Relaxed crystal structures

Ba2DyCu4O8 (Cmmm), relaxed in r2SCAN:
{"group": "Cmmm", "cell": {"a": 3.852, "b": 27.091, "c": 3.854}, "sites": [["Ba", "4i", 0, 0.135, 0], ["Dy", "2a", 0, 0, 0], ["Cu", "4j", 0, 0.2872, 0.5], ["Cu", "4j", 0, 0.4393, 0.5], ["O", "4i", 0, 0.4474, 0], ["O", "4j", 0, 0.0523, 0.5], ["O", "4j", 0, 0.2182, 0.5], ["O", "4j", 0, 0.3544, 0.5]]}

Ba2DyCu3O6 (P4/mmm), relaxed in r2SCAN:
{"group": "P4/mmm", "cell": {"a": 3.839, "c": 11.931}, "sites": [["Ba", "2h", 0.5, 0.5, 0.1945], ["Dy", "1d", 0.5, 0.5, 0.5], ["Cu", "1a", 0, 0, 0], ["Cu", "2g", 0, 0, 0.3664], ["O", "4i", 0, 0.5, 0.3802], ["O", "2g", 0, 0, 0.1505]]}

Ba2CuHgO4 (P4/mmm), relaxed in r2SCAN:
{"group": "P4/mmm", "cell": {"a": 3.888, "c": 9.629}, "sites": [["Hg", "1a", 0, 0, 0], ["Ba", "2h", 0.5, 0.5, 0.304], ["Cu", "1b", 0, 0, 0.5], ["O", "2e", 0, 0.5, 0.5], ["O", "2g", 0, 0, 0.2052]]}

Ba2CuHgO5 (P4/mmm), relaxed in r2SCAN:
{"group": "P4/mmm", "cell": {"a": 3.781, "c": 9.656}, "sites": [["Hg", "1a", 0, 0, 0], ["Ba", "2h", 0.5, 0.5, 0.2799], ["Cu", "1b", 0, 0, 0.5], ["O", "2e", 0, 0.5, 0.5], ["O", "2g", 0, 0, 0.2101], ["O", "1c", 0.5, 0.5, 0]]}

Sr2DyCu3O6 (P4/mmm), relaxed in r2SCAN:
{"group": "P4/mmm", "cell": {"a": 3.777, "c": 11.509}, "sites": [["Sr", "2h", 0.5, 0.5, 0.1979], ["Dy", "1d", 0.5, 0.5, 0.5], ["Cu", "1a", 0, 0, 0], ["Cu", "2g", 0, 0, 0.358], ["O", "4i", 0, 0.5, 0.3738], ["O", "2g", 0, 0, 0.156]]}

Ba2LuCu3O6 (P4/mmm), relaxed in r2SCAN:
{"group": "P4/mmm", "cell": {"a": 3.822, "c": 11.93}, "sites": [["Ba", "2h", 0.5, 0.5, 0.1955], ["Lu", "1d", 0.5, 0.5, 0.5], ["Cu", "1a", 0, 0, 0], ["Cu", "2g", 0, 0, 0.3691], ["O", "4i", 0, 0.5, 0.3831], ["O", "2g", 0, 0, 0.1506]]}
